Relaxed surfaces of Li2Br7W4O8I3 (P-1)

Miller indices refer to the conventional cell with roughly a = 38.6 Å, b = 3.9 Å, c = 7.5 Å, alpha = 90.0°, beta = 90.1°, gamma = 90.1°. A slab's termination, or an adsorbate's site, needn't be the most stable one. Unless it was free, the lattice is the bulk crystal's, which may come from another functional.

A (100) slab (14 Br, 6 I, 4 Li, 16 O and 8 W atoms), relaxed in r2SCAN+rVV10:
48
Lattice="3.9131 0 0 0.0003 7.5056 0 0 0 49.7465" pbc="T T F"
Br 2.929 2.814 7.403
Br 2.962 6.576 7.368
O 2.968 0.886 9.837
W 3.211 2.699 9.839
O 2.933 4.638 9.832
O 0.941 6.505 9.818
W 2.694 6.451 9.808
O 1.042 2.754 9.852
Br 2.933 2.813 12.293
I 2.952 6.577 12.474
I 0.997 0.974 15.437
I 0.992 4.7 15.436
W 1.249 0.952 18.12
O 3.001 0.957 18.099
O 0.993 2.834 18.107
W 0.741 4.705 18.12
O 2.902 4.71 18.098
O 0.996 6.586 18.1
Br 0.978 0.959 20.561
Br 1.011 4.717 20.561
Br 2.951 2.84 23.383
Br 2.952 6.592 23.383
Li 0.995 2.84 24.806
Li 0.995 6.593 24.807
Li 2.951 0.964 24.939
Li 2.952 4.716 24.94
Br 0.994 0.964 26.363
Br 0.995 4.716 26.364
Br 2.935 2.839 29.185
Br 2.968 6.597 29.185
O 2.95 0.97 31.646
O 1.044 2.846 31.648
W 3.205 2.851 31.626
O 2.953 4.722 31.639
O 0.945 6.6 31.648
W 2.698 6.604 31.626
I 2.954 2.856 34.311
I 2.949 6.582 34.31
I 0.994 0.979 37.273
Br 1.013 4.743 37.454
W 1.252 1.105 39.939
O 3.006 1.051 39.929
O 1.013 2.918 39.914
O 2.904 4.802 39.894
W 0.735 4.857 39.907
O 0.978 6.67 39.909
Br 1.017 4.742 42.344
Br 0.984 0.98 42.379
